Relaxed structures from a DFT study of interstitial H in amorphous In-Zn oxide (In:Zn = 1:3)

They can include metastable forms and reference structures, such as a clean host or a free molecule. Learned potentials proposed many of the starting structures, and made any amorphous part.

A periodic cell (HIn18O81Zn54, charge +1), relaxed in r2SCAN:
154
Lattice="12.3486 0 0 0 12.3486 0 0 0 12.3486" pbc="T T T"
Zn 2.704 0.577 0.001
O 7.34 10.857 0.128
In 12.334 11.595 0.114
O 3.492 5.174 0.219
O 6.041 6.839 0.206
In 5.804 1.814 0.281
In 7.078 8.699 0.338
In 11.655 2.25 0.4
O 7.913 1.382 0.493
O 1.027 7.383 0.503
O 4.556 0.025 0.562
O 3.172 2.517 0.615
O 11.548 9.845 0.8
O 0.921 0.944 0.968
O 8.988 7.966 1.052
Zn 12.331 5.856 1.193
Zn 4.481 6.457 1.284
O 0.415 3.979 1.351
Zn 4.169 3.912 1.625
O 8.131 5.009 1.593
O 3.415 8.134 1.604
Zn 9.914 4.106 1.69
Zn 9.855 9.664 1.653
Zn 9.03 1.113 2.135
O 5.782 2.853 2.118
Zn 7.079 11.15 2.081
O 10.551 2.303 2.236
Zn 1.582 8.014 2.244
In 1.716 2.561 2.346
O 9.02 11.472 2.276
O 6.616 9.189 2.443
H 0.159 9.85 2.354
Zn 3.989 12.013 2.371
Zn 8.938 6.621 2.539
Zn 7.349 3.779 2.83
O 0.211 6.789 3.111
O 0.707 9.558 3.121
In 4.728 8.562 3.178
O 5.851 12.098 3.193
O 2.72 0.875 3.327
O 10.249 5.197 3.282
O 4.84 6.284 3.282
O 3.264 3.73 3.351
O 11.807 12.246 3.442
Zn 6.386 1.506 3.525
O 3.722 10.432 3.48
O 9.998 9.29 3.584
O 8.231 1.977 3.755
Zn 11.381 1.722 3.924
Zn 10.245 11.269 3.907
Zn 1.254 11.962 3.858
Zn 8.007 9.086 3.956
In 12.228 4.981 4.143
O 0.556 2.969 4.193
O 8.154 7.192 4.246
Zn 6.427 6.323 4.396
In 11.666 8.286 4.403
Zn 3.748 2.204 4.488
O 7.345 4.598 4.573
Zn 3.566 5.282 4.567
Zn 5.174 11.036 4.711
Zn 2.503 9.554 4.91
Zn 9.248 4.715 5.023
O 3.931 8.264 5.096
O 5.592 2.1 5.182
O 6.706 9.907 5.249
O 1.706 5.294 5.329
O 1.733 11.23 5.567
Zn 8.72 1.624 5.655
O 0.95 8.569 5.746
O 9.665 11.235 5.743
O 10.706 1.622 5.762
O 10.995 4.817 5.917
Zn 1.523 3.369 5.951
O 10.42 7.782 6.073
Zn 5.466 8.679 6.241
O 2.943 2.079 6.27
In 6.509 3.703 6.258
O 4.524 4.584 6.277
O 6.365 6.921 6.294
Zn 8.303 7.501 6.441
Zn 5.66 0.725 6.52
Zn 1.551 6.887 6.485
Zn 7.856 10.921 6.514
O 4.548 11.519 6.51
Zn 2.774 0.156 6.616
O 8.655 3.381 6.696
Zn 10.177 9.536 6.816
Zn 10.846 0.007 6.914
O 7.6 0.491 6.91
Zn 0.857 10.287 7.032
In 11.069 3.13 7.246
Zn 10.721 6.229 7.397
O 8.364 9.312 7.569
Zn 3.895 3.13 7.661
In 4.982 6.163 7.681
O 11.434 10.654 7.739
O 0.857 3.337 7.828
O 8.778 6.328 7.944
O 2.901 6.454 7.899
O 0.2 6.52 8
O 4.808 8.679 8.062
O 5.247 1.675 8.158
Zn 5.011 10.576 8.249
O 1.695 12.294 8.171
O 6.461 4.278 8.273
O 11.123 1.315 8.431
Zn 1.594 5.097 8.617
O 1.559 9.353 8.65
In 8.508 4.306 8.787
O 10.608 4.433 8.849
Zn 3.096 8.184 8.832
In 7.153 0.872 9.024
Zn 0.094 8.077 9.008
In 0.759 1.494 9.216
O 6.636 11.144 9.221
Zn 7.628 6.947 9.435
Zn 8.175 9.925 9.448
O 3.628 3.89 9.453
Zn 4.146 1.014 9.595
O 5.72 6.367 9.64
O 8.579 2.236 9.739
Zn 11.023 10.643 9.684
O 3.995 11.333 9.749
In 1.958 11.018 9.883
Zn 5.462 4.319 10.028
Zn 10.164 0.965 10.07
O 9.274 11.499 10.065
O 11.286 8.805 10.266
O 0.087 11.851 10.366
O 2.53 1.403 10.514
O 1.24 5.199 10.56
O 5.841 0.959 10.724
In 11.46 4.655 10.729
O 8.416 5.53 10.684
O 8.047 8.401 10.693
O 3.091 7.956 10.791
O 0.213 2.776 10.863
Zn 5.018 7.58 10.907
In 2.402 3.497 11.234
In 5.584 11.249 11.231
Zn 9.394 7.119 11.541
Zn 8.376 2.889 11.608
O 6.405 3.628 11.585
Zn 2.241 6.467 11.648
O 5.159 9.326 11.849
O 10.575 0.539 12.031
O 11.096 6.328 11.993
Zn 11.919 8.287 11.988
O 10.124 3.616 12.11
O 2.079 10.868 12.066
Zn 8.812 12.019 12.051
Zn 7.192 5.313 12.242
Zn 3.201 9.297 12.33

A periodic cell (HIn18O81Zn54, charge +1), relaxed in HSE06:
154
Lattice="12.3486 0 0 0 12.3486 0 0 0 12.3486" pbc="T T T"
Zn 2.69 0.594 0.006
O 7.337 10.854 0.122
In 12.341 11.588 0.09
O 3.515 5.176 0.227
O 6.05 6.847 0.206
In 5.85 1.797 0.278
In 7.081 8.703 0.332
In 11.652 2.231 0.398
O 7.932 1.373 0.483
O 1.02 7.358 0.5
O 4.554 0.058 0.558
O 3.092 2.541 0.625
O 11.561 9.854 0.801
O 0.898 0.922 0.979
O 8.977 7.962 1.056
Zn 12.316 5.846 1.188
Zn 4.486 6.471 1.288
O 0.374 3.969 1.37
Zn 4.156 3.884 1.612
O 8.138 4.988 1.587
O 3.407 8.142 1.602
Zn 9.921 4.078 1.698
Zn 9.873 9.648 1.661
Zn 9.031 1.099 2.138
O 5.775 2.833 2.103
Zn 7.08 11.144 2.076
O 10.554 2.278 2.232
Zn 1.568 7.991 2.234
In 1.696 2.578 2.346
O 9.02 11.459 2.282
O 6.604 9.188 2.433
H 0.176 9.844 2.366
Zn 4.002 12.044 2.377
Zn 8.922 6.599 2.548
Zn 7.328 3.781 2.825
O 0.187 6.772 3.123
O 0.706 9.523 3.126
In 4.717 8.582 3.158
O 5.861 12.104 3.192
O 2.717 0.902 3.32
O 3.254 3.74 3.342
O 10.241 5.171 3.295
O 4.839 6.308 3.282
Zn 6.39 1.509 3.539
O 3.726 10.45 3.461
O 11.811 12.251 3.519
O 10.01 9.284 3.59
O 8.231 1.979 3.754
Zn 11.374 1.732 3.939
Zn 8 9.082 3.946
Zn 10.244 11.258 3.912
Zn 1.266 12.012 3.892
O 0.55 2.979 4.192
In 12.215 4.976 4.151
O 8.146 7.198 4.247
Zn 6.421 6.332 4.409
In 11.668 8.276 4.402
Zn 3.742 2.227 4.488
O 7.327 4.602 4.562
Zn 3.559 5.289 4.553
Zn 5.174 11.03 4.704
Zn 2.492 9.566 4.877
Zn 9.245 4.677 5.025
O 3.941 8.299 5.068
O 5.59 2.122 5.184
O 6.708 9.91 5.245
O 1.699 5.3 5.319
O 1.744 11.233 5.58
Zn 8.715 1.629 5.666
O 0.952 8.564 5.734
O 9.657 11.253 5.749
O 10.697 1.648 5.783
O 11.001 4.804 5.926
Zn 1.524 3.379 5.952
O 10.431 7.796 6.068
In 6.502 3.728 6.248
Zn 5.458 8.679 6.236
O 2.942 2.09 6.267
O 4.527 4.596 6.282
O 6.354 6.922 6.309
Zn 5.655 0.753 6.527
Zn 1.546 6.882 6.487
Zn 8.295 7.509 6.459
Zn 7.851 10.929 6.508
O 4.565 11.536 6.503
Zn 2.783 0.16 6.626
O 8.633 3.4 6.677
Zn 10.166 9.552 6.807
Zn 10.86 0.013 6.908
O 7.587 0.5 6.919
Zn 0.862 10.251 7.013
In 11.09 3.133 7.263
Zn 10.725 6.236 7.375
O 8.364 9.318 7.568
Zn 3.902 3.134 7.664
In 4.973 6.165 7.682
O 11.452 10.652 7.718
O 0.858 3.34 7.83
O 8.786 6.321 7.942
O 2.905 6.461 7.898
O 0.197 6.524 8.003
O 4.81 8.701 8.056
O 5.234 1.674 8.175
O 1.734 12.334 8.2
O 6.47 4.265 8.267
Zn 5.013 10.594 8.253
O 11.144 1.317 8.432
Zn 1.586 5.109 8.627
O 1.581 9.365 8.651
In 8.509 4.304 8.768
Zn 3.114 8.189 8.837
O 10.598 4.406 8.866
In 7.13 0.882 9.021
Zn 0.125 8.084 9.011
In 0.762 1.499 9.229
O 6.64 11.161 9.231
Zn 7.628 6.932 9.439
O 3.627 3.888 9.463
Zn 8.17 9.926 9.451
Zn 4.14 1.003 9.614
O 5.716 6.365 9.623
O 8.569 2.22 9.721
Zn 11.048 10.635 9.668
O 3.999 11.33 9.765
In 1.965 11.03 9.873
Zn 5.468 4.313 10.019
Zn 10.159 0.951 10.052
O 9.298 11.476 10.066
O 11.318 8.807 10.266
O 0.101 11.851 10.358
O 2.527 1.42 10.524
O 1.234 5.186 10.571
O 5.847 0.951 10.729
In 11.455 4.637 10.736
O 8.405 5.511 10.679
O 8.042 8.391 10.692
O 3.105 7.936 10.793
O 0.21 2.771 10.869
Zn 5.031 7.572 10.912
In 2.395 3.496 11.224
In 5.584 11.252 11.234
Zn 8.388 2.884 11.588
O 6.408 3.615 11.585
Zn 9.378 7.095 11.55
Zn 2.251 6.452 11.657
O 5.17 9.333 11.843
O 10.586 0.529 12.018
O 11.09 6.315 11.979
Zn 11.918 8.284 11.994
O 2.08 10.866 12.044
Zn 8.819 12.007 12.033
O 10.133 3.601 12.109
Zn 7.181 5.303 12.245
Zn 3.208 9.294 12.312

A periodic cell (HIn18O81Zn54, charge +1), relaxed in r2SCAN:
154
Lattice="12.3486 0 0 0 12.3486 0 0 0 12.3486" pbc="T T T"
Zn 2.669 0.573 0.038
O 7.374 10.861 0.124
O 3.495 5.177 0.206
O 6.083 6.818 0.19
In 5.805 1.833 0.271
In 11.684 2.079 0.321
In 7.098 8.697 0.293
O 7.892 1.358 0.487
O 0.994 7.395 0.493
O 11.421 10.002 0.541
O 4.554 0.053 0.576
O 3.154 2.524 0.602
O 9.038 8.021 0.898
O 0.948 0.859 1.091
Zn 12.284 5.858 1.204
O 0.401 3.953 1.292
Zn 4.518 6.443 1.267
O 8.188 4.917 1.537
In 0.47 11.136 1.516
Zn 4.178 3.918 1.61
Zn 10.018 4.053 1.6
O 3.455 8.107 1.58
Zn 9.876 9.692 1.581
Zn 8.988 1.115 2.108
O 5.797 2.882 2.116
Zn 7.12 11.123 2.087
O 10.579 2.219 2.169
Zn 8.999 6.615 2.232
Zn 1.605 8.052 2.209
In 1.719 2.607 2.326
O 9.06 11.491 2.282
O 6.657 9.153 2.426
Zn 4.044 12.056 2.396
Zn 7.436 3.749 2.846
O 10.415 5.306 3.033
O 0.302 6.842 3.145
O 0.916 9.656 3.064
In 4.734 8.573 3.161
O 5.914 12.093 3.213
O 3.259 3.781 3.341
O 4.87 6.298 3.269
O 2.784 0.952 3.368
O 11.932 12.167 3.363
Zn 6.358 1.531 3.512
O 10.026 9.288 3.509
O 3.783 10.47 3.465
O 8.223 1.972 3.728
Zn 11.364 1.722 3.858
Zn 8.051 8.964 3.93
Zn 10.248 11.271 3.879
O 8.255 7.039 4.019
In 12.27 5.009 4.125
Zn 1.341 12.238 4.126
O 0.55 2.962 4.181
Zn 6.47 6.294 4.336
In 11.709 8.358 4.342
Zn 3.778 2.303 4.525
O 7.448 4.604 4.586
Zn 3.571 5.339 4.557
Zn 9.279 5.355 4.748
Zn 2.33 9.6 4.675
Zn 5.209 11.024 4.72
O 3.786 8.267 5.017
O 5.621 2.142 5.196
O 6.718 9.813 5.21
O 1.71 5.303 5.341
Zn 8.707 1.632 5.625
O 10.707 1.573 5.669
O 9.712 11.201 5.706
O 1.753 11.259 5.66
O 10.882 4.883 5.794
O 0.883 8.637 5.788
Zn 1.521 3.368 5.948
O 10.329 7.766 5.979
O 4.557 4.601 6.247
O 6.352 6.969 6.216
Zn 5.309 8.672 6.16
O 2.94 2.075 6.295
In 6.6 3.736 6.258
Zn 1.552 6.946 6.449
Zn 7.863 10.9 6.426
Zn 5.668 0.73 6.493
O 4.576 11.502 6.523
Zn 8.188 7.604 6.621
Zn 2.83 0.145 6.74
Zn 10.22 9.503 6.776
O 7.594 0.436 6.869
O 8.648 3.217 6.865
Zn 10.828 12.332 6.914
In 10.933 3.163 7.13
Zn 0.878 10.316 7.133
Zn 10.676 6.242 7.353
O 8.383 9.357 7.548
Zn 3.953 3.145 7.645
In 4.961 6.186 7.651
O 0.777 3.369 7.771
O 11.404 10.62 7.777
O 8.745 6.316 7.948
O 2.865 6.463 7.89
O 0.153 6.563 7.944
O 4.727 8.654 8.007
O 5.217 1.627 8.154
O 1.656 12.257 8.241
O 11.106 1.345 8.338
O 6.436 4.312 8.256
Zn 4.934 10.544 8.284
Zn 1.499 5.131 8.564
In 8.498 4.278 8.818
O 10.609 4.436 8.816
O 1.489 9.384 8.813
Zn 3.033 8.187 8.864
In 7.122 0.837 8.995
Zn 0.029 8.083 9.015
In 0.738 1.564 9.122
O 6.552 11.13 9.222
Zn 8.095 9.935 9.408
O 3.639 3.808 9.466
Zn 7.571 6.898 9.451
Zn 4.12 0.998 9.62
O 5.671 6.359 9.623
O 8.499 2.235 9.729
Zn 10.889 10.532 9.717
O 3.929 11.286 9.819
Zn 10.075 1.004 9.924
Zn 5.451 4.306 10.024
O 9.193 11.509 9.958
In 1.886 11.076 10.069
O 11.091 8.655 10.262
O 12.288 11.833 10.333
O 2.477 1.319 10.527
O 1.234 5.197 10.52
O 7.991 8.411 10.619
O 5.819 0.955 10.718
In 11.452 4.63 10.722
O 8.452 5.545 10.659
O 0.25 2.755 10.833
O 3.095 7.937 10.815
Zn 5.01 7.551 10.927
In 2.386 3.485 11.212
H 11.826 12.116 11.17
Zn 9.511 7.248 11.322
In 5.581 11.259 11.256
Zn 8.4 2.834 11.616
O 6.418 3.628 11.565
Zn 2.209 6.452 11.655
O 10.529 0.589 11.796
O 5.182 9.321 11.839
O 11.084 6.298 11.984
Zn 11.911 8.341 12.002
Zn 8.86 11.999 11.997
O 10.164 3.535 12.057
Zn 7.248 5.297 12.208
Zn 3.244 9.278 12.337
O 2.066 10.827 12.28

A periodic cell (HIn18O81Zn54, charge +1), relaxed in HSE06:
154
Lattice="12.3486 0 0 0 12.3486 0 0 0 12.3486" pbc="T T T"
Zn 2.656 0.585 0.04
O 7.367 10.856 0.117
O 3.518 5.179 0.221
O 6.088 6.825 0.191
In 5.847 1.817 0.27
In 11.681 2.065 0.318
In 7.095 8.701 0.285
O 7.91 1.348 0.479
O 0.987 7.376 0.495
O 4.554 0.081 0.571
O 3.084 2.542 0.604
O 11.43 9.987 0.568
O 9.022 8.015 0.902
O 0.931 0.845 1.1
Zn 12.274 5.853 1.2
O 0.37 3.947 1.316
Zn 4.521 6.457 1.277
O 8.194 4.896 1.534
In 0.472 11.133 1.51
Zn 4.164 3.888 1.599
Zn 10.029 4.033 1.604
O 3.449 8.116 1.582
Zn 9.879 9.673 1.593
Zn 8.992 1.1 2.111
O 5.791 2.861 2.104
Zn 7.117 11.115 2.083
O 10.581 2.2 2.163
Zn 8.983 6.597 2.232
Zn 1.588 8.053 2.202
In 1.7 2.614 2.328
O 9.054 11.475 2.286
O 6.646 9.149 2.42
Zn 4.055 12.079 2.398
Zn 7.421 3.747 2.846
O 10.419 5.298 3.032
In 4.725 8.588 3.148
O 0.929 9.67 3.053
O 0.289 6.845 3.164
O 5.921 12.099 3.211
O 3.251 3.778 3.335
O 4.873 6.316 3.277
O 2.773 0.963 3.359
O 3.791 10.482 3.449
O 11.935 12.165 3.371
Zn 6.363 1.532 3.528
O 10.041 9.282 3.521
O 8.223 1.974 3.723
Zn 11.37 1.721 3.859
Zn 8.047 8.955 3.922
Zn 10.256 11.26 3.877
O 8.251 7.036 4.017
In 12.263 5.009 4.125
Zn 1.346 12.231 4.12
O 0.544 2.974 4.176
Zn 6.467 6.301 4.356
In 11.711 8.351 4.351
Zn 3.769 2.307 4.523
Zn 3.568 5.333 4.545
O 7.439 4.605 4.586
Zn 9.278 5.346 4.738
Zn 2.335 9.612 4.668
Zn 5.211 11.018 4.712
O 3.807 8.301 5.002
O 5.62 2.162 5.2
O 6.723 9.816 5.208
O 1.703 5.306 5.33
Zn 8.711 1.644 5.628
O 10.708 1.589 5.676
O 9.708 11.219 5.705
O 1.757 11.265 5.664
O 10.885 4.877 5.792
O 0.885 8.636 5.775
Zn 1.512 3.375 5.948
O 10.342 7.78 5.979
O 6.346 6.97 6.239
Zn 5.311 8.676 6.167
O 2.937 2.087 6.291
In 6.602 3.751 6.258
O 4.566 4.612 6.256
Zn 1.543 6.94 6.449
Zn 7.863 10.912 6.42
Zn 5.668 0.752 6.5
O 4.587 11.52 6.514
Zn 2.83 0.152 6.737
Zn 8.176 7.613 6.661
Zn 10.204 9.521 6.769
O 7.588 0.448 6.878
O 8.647 3.233 6.857
Zn 10.84 12.337 6.909
In 10.93 3.166 7.136
Zn 0.887 10.302 7.123
Zn 10.678 6.249 7.333
Zn 3.961 3.147 7.644
O 8.38 9.37 7.551
In 4.949 6.188 7.652
O 0.768 3.369 7.77
O 11.418 10.617 7.761
O 2.865 6.47 7.889
O 0.149 6.569 7.948
O 8.753 6.31 7.956
O 4.73 8.676 8.01
O 5.208 1.626 8.167
O 11.115 1.349 8.336
O 6.451 4.298 8.255
Zn 4.935 10.565 8.287
O 1.674 12.288 8.254
Zn 1.483 5.143 8.573
In 8.503 4.274 8.81
O 10.604 4.412 8.831
O 1.508 9.4 8.816
Zn 3.047 8.192 8.872
In 7.1 0.847 8.993
Zn 0.054 8.095 9.014
In 0.733 1.573 9.122
O 6.554 11.147 9.233
Zn 8.088 9.937 9.416
O 3.641 3.793 9.477
Zn 7.565 6.878 9.463
Zn 4.117 0.997 9.641
O 5.662 6.353 9.607
O 8.491 2.219 9.714
Zn 10.916 10.531 9.709
O 3.929 11.291 9.832
Zn 10.069 0.99 9.908
Zn 5.457 4.294 10.017
O 9.214 11.485 9.967
In 1.889 11.096 10.062
O 11.118 8.658 10.26
O 12.298 11.839 10.329
O 2.468 1.327 10.53
O 1.233 5.18 10.53
O 7.987 8.399 10.618
O 5.824 0.95 10.725
In 11.451 4.613 10.726
O 8.439 5.524 10.657
O 0.248 2.749 10.836
O 3.103 7.918 10.819
Zn 5.015 7.54 10.933
In 2.378 3.475 11.198
H 11.823 12.135 11.15
Zn 9.498 7.227 11.331
In 5.578 11.262 11.258
Zn 8.413 2.825 11.601
O 6.421 3.613 11.568
Zn 2.22 6.434 11.67
O 10.54 0.586 11.782
O 5.189 9.327 11.829
O 11.081 6.282 11.969
Zn 11.914 8.34 12.001
Zn 8.864 11.989 11.98
O 10.174 3.522 12.054
Zn 7.237 5.287 12.215
Zn 3.248 9.275 12.325
O 2.064 10.826 12.265

A periodic cell (HIn18O81Zn54, charge +1), relaxed in r2SCAN:
154
Lattice="12.3486 0 0 0 12.3486 0 0 0 12.3486" pbc="T T T"
O 7.322 10.878 0.108
In 12.323 11.603 0.113
O 3.487 5.176 0.191
O 6.064 6.865 0.172
In 5.791 1.839 0.292
In 7.112 8.725 0.308
In 11.624 2.282 0.418
O 7.891 1.379 0.525
O 1.05 7.365 0.51
O 4.545 0.042 0.56
O 3.129 2.504 0.596
O 11.594 9.834 0.807
O 0.893 0.946 0.962
O 9.015 7.982 1.035
Zn 12.312 5.836 1.184
Zn 4.513 6.451 1.235
O 0.432 3.972 1.351
Zn 4.039 3.914 1.609
O 8.048 5.113 1.577
O 3.448 8.094 1.625
Zn 9.889 9.659 1.644
Zn 9.704 4.044 1.743
O 5.713 2.892 2.12
Zn 7.082 11.226 2.062
Zn 9.03 1.089 2.159
O 10.521 2.321 2.245
O 9.045 11.429 2.216
Zn 1.606 7.96 2.261
H 0.214 9.825 2.333
In 1.668 2.51 2.361
O 6.682 9.235 2.411
Zn 4.023 12.06 2.385
Zn 8.96 6.657 2.55
Zn 6.644 4.475 2.694
O 0.199 6.774 3.105
In 4.815 8.635 3.093
O 0.757 9.546 3.111
O 5.055 5.967 3.168
O 5.891 12.234 3.165
O 2.694 0.84 3.331
O 10.213 5.186 3.261
O 3.217 3.675 3.358
Zn 6.566 1.684 3.491
O 3.807 10.452 3.488
O 11.794 12.242 3.453
O 10.032 9.294 3.585
O 8.398 1.64 3.918
Zn 11.319 1.71 3.941
Zn 8.047 9.127 3.947
Zn 10.21 11.289 3.908
Zn 1.23 11.919 3.879
In 12.203 4.955 4.117
O 0.518 2.943 4.188
O 8.146 7.234 4.258
In 11.702 8.292 4.399
Zn 3.777 2.14 4.46
O 7.313 4.565 4.531
Zn 6.433 6.379 4.52
Zn 3.589 5.197 4.567
Zn 5.263 11.141 4.678
Zn 9.225 4.56 4.947
O 3.999 8.132 4.934
Zn 2.576 9.503 4.862
O 5.615 2.089 5.149
O 6.709 9.914 5.226
O 1.707 5.261 5.299
O 1.787 11.168 5.556
O 1.021 8.535 5.717
Zn 8.78 1.479 5.778
O 10.784 1.584 5.817
O 9.668 11.237 5.762
Zn 1.52 3.329 5.917
O 10.969 4.771 5.885
O 10.463 7.788 6.064
O 2.954 2.058 6.247
In 6.521 3.672 6.244
Zn 5.431 8.695 6.193
O 4.54 4.578 6.267
O 6.373 6.965 6.355
Zn 8.342 7.505 6.417
Zn 5.68 0.739 6.513
Zn 1.553 6.835 6.465
Zn 7.855 10.892 6.528
O 4.576 11.521 6.489
Zn 2.787 0.132 6.609
O 8.644 3.331 6.683
Zn 10.186 9.535 6.809
Zn 10.922 12.323 6.939
O 7.587 0.434 6.989
Zn 0.892 10.23 7.01
In 11.101 3.115 7.252
Zn 10.724 6.196 7.345
Zn 3.883 3.118 7.646
O 8.379 9.294 7.575
In 4.982 6.143 7.688
O 11.471 10.617 7.737
O 0.88 3.317 7.816
O 8.792 6.309 7.901
O 2.903 6.431 7.892
O 0.197 6.5 7.971
O 4.737 8.71 7.988
O 5.241 1.676 8.152
Zn 5.01 10.588 8.245
O 1.689 12.281 8.155
O 6.46 4.282 8.26
O 11.125 1.303 8.458
Zn 1.584 5.077 8.604
O 1.538 9.324 8.662
In 8.513 4.291 8.759
O 10.612 4.416 8.836
Zn 3.079 8.162 8.824
Zn 0.067 8.044 8.997
In 7.134 0.862 9.056
In 0.753 1.476 9.222
O 6.619 11.129 9.258
O 3.628 3.877 9.447
Zn 7.656 6.957 9.388
Zn 8.177 9.938 9.447
Zn 4.129 1.022 9.587
O 5.741 6.387 9.629
O 8.57 2.229 9.745
Zn 11.027 10.617 9.683
O 3.983 11.339 9.742
In 1.951 11.003 9.872
Zn 5.46 4.307 10.016
Zn 10.156 0.957 10.081
O 9.289 11.482 10.076
O 11.272 8.772 10.272
O 0.083 11.832 10.366
O 2.509 1.395 10.506
O 1.22 5.192 10.542
O 8.465 5.553 10.63
O 5.813 0.981 10.732
In 11.424 4.649 10.731
O 8.058 8.403 10.672
O 3.099 7.946 10.786
O 0.182 2.774 10.867
Zn 5.033 7.601 10.892
In 2.368 3.487 11.22
In 5.555 11.262 11.242
Zn 9.435 7.161 11.506
Zn 8.361 2.865 11.614
O 6.419 3.648 11.579
Zn 2.231 6.454 11.621
O 5.148 9.334 11.868
O 10.568 0.551 12.038
O 11.112 6.332 11.983
Zn 11.955 8.283 11.99
O 10.077 3.635 12.138
Zn 7.236 5.36 12.149
O 2.079 10.859 12.062
Zn 8.819 12.014 12.073
Zn 2.687 0.567 12.346
Zn 3.19 9.281 12.327

A periodic cell (HIn18O81Zn54, charge +1), relaxed in HSE06:
154
Lattice="12.3486 0 0 0 12.3486 0 0 0 12.3486" pbc="T T T"
Zn 2.673 0.584 -0.001
O 7.322 10.876 0.099
In 12.329 11.597 0.092
O 3.513 5.181 0.204
O 6.072 6.877 0.177
In 5.839 1.826 0.289
In 7.117 8.73 0.296
In 11.62 2.266 0.417
O 7.913 1.369 0.517
O 1.044 7.339 0.511
O 4.545 0.078 0.551
O 3.051 2.526 0.606
O 11.608 9.842 0.809
O 0.871 0.926 0.974
O 9.004 7.979 1.037
Zn 12.295 5.824 1.181
Zn 4.525 6.458 1.259
O 0.397 3.961 1.365
Zn 4.035 3.888 1.603
O 8.044 5.091 1.579
O 3.446 8.101 1.624
Zn 9.708 4.027 1.748
Zn 9.908 9.643 1.653
O 5.715 2.876 2.101
Zn 7.092 11.227 2.051
Zn 9.041 1.072 2.163
O 10.526 2.303 2.241
O 9.051 11.415 2.221
Zn 1.596 7.931 2.254
H 0.233 9.812 2.342
In 1.649 2.524 2.359
O 6.674 9.241 2.394
Zn 4.035 12.111 2.385
Zn 8.937 6.634 2.557
Zn 6.629 4.47 2.7
O 0.181 6.754 3.12
In 4.798 8.714 3.052
O 0.758 9.506 3.115
O 5.064 5.919 3.16
O 5.902 12.238 3.158
O 2.688 0.866 3.325
O 10.207 5.168 3.272
O 3.202 3.673 3.35
Zn 6.566 1.685 3.504
O 3.795 10.497 3.476
O 11.8 12.244 3.522
O 10.042 9.285 3.592
O 8.399 1.641 3.916
Zn 8.039 9.123 3.936
Zn 10.216 11.275 3.914
Zn 1.246 11.962 3.908
Zn 11.313 1.716 3.955
In 12.189 4.947 4.126
O 0.511 2.952 4.187
O 8.129 7.24 4.257
In 11.704 8.278 4.396
Zn 3.767 2.158 4.465
O 7.307 4.57 4.533
Zn 6.42 6.382 4.521
Zn 3.584 5.181 4.558
Zn 5.263 11.151 4.674
Zn 2.562 9.51 4.837
O 4.019 8.166 4.877
Zn 9.222 4.539 4.953
O 5.612 2.109 5.154
O 6.707 9.923 5.217
O 1.7 5.261 5.293
O 1.792 11.168 5.568
O 1.022 8.524 5.707
Zn 8.774 1.488 5.782
O 10.773 1.608 5.838
O 9.663 11.25 5.768
Zn 1.515 3.334 5.919
O 10.975 4.759 5.896
O 10.472 7.799 6.056
O 2.951 2.066 6.248
In 6.518 3.694 6.238
Zn 5.421 8.694 6.175
O 4.542 4.584 6.273
O 6.353 6.962 6.359
Zn 8.326 7.51 6.432
Zn 5.677 0.77 6.525
Zn 1.546 6.825 6.468
Zn 7.851 10.901 6.519
O 4.59 11.546 6.484
Zn 2.791 0.133 6.619
O 8.624 3.344 6.677
Zn 10.175 9.546 6.801
Zn 10.931 12.328 6.935
O 7.578 0.443 6.996
Zn 0.895 10.197 6.996
In 11.112 3.118 7.269
Zn 10.726 6.205 7.325
O 8.375 9.3 7.569
Zn 3.889 3.121 7.65
In 4.976 6.141 7.687
O 11.485 10.613 7.718
O 0.876 3.32 7.82
O 8.796 6.304 7.9
O 2.907 6.436 7.891
O 0.193 6.502 7.977
O 4.732 8.736 7.968
O 5.234 1.681 8.173
Zn 5.011 10.604 8.247
O 1.72 12.316 8.183
O 6.467 4.281 8.253
O 11.146 1.303 8.46
Zn 1.578 5.086 8.617
In 8.513 4.292 8.744
O 1.561 9.337 8.664
Zn 3.098 8.166 8.826
O 10.6 4.392 8.855
Zn 0.1 8.051 9.002
In 7.118 0.869 9.052
In 0.756 1.483 9.233
O 6.621 11.144 9.265
Zn 7.65 6.942 9.395
Zn 8.171 9.94 9.446
O 3.625 3.876 9.457
Zn 4.129 1.015 9.608
O 5.73 6.389 9.614
O 8.563 2.213 9.729
Zn 11.052 10.609 9.67
O 3.988 11.339 9.756
In 1.958 11.017 9.863
Zn 5.464 4.302 10.009
Zn 10.155 0.944 10.064
O 9.311 11.462 10.073
O 11.305 8.774 10.274
O 0.096 11.832 10.36
O 2.507 1.413 10.513
O 1.218 5.179 10.555
O 8.448 5.538 10.629
O 5.826 0.973 10.738
In 11.423 4.632 10.738
O 8.054 8.396 10.669
O 3.11 7.928 10.787
O 0.179 2.77 10.873
Zn 5.039 7.588 10.908
In 2.362 3.487 11.214
In 5.557 11.266 11.244
Zn 9.42 7.136 11.514
Zn 8.375 2.859 11.594
O 6.424 3.635 11.575
Zn 2.246 6.437 11.637
O 5.156 9.344 11.866
O 10.579 0.542 12.027
O 11.107 6.319 11.969
Zn 11.956 8.28 11.998
O 2.081 10.859 12.041
O 10.085 3.623 12.138
Zn 8.826 12.006 12.053
Zn 7.221 5.35 12.158
Zn 3.195 9.279 12.303
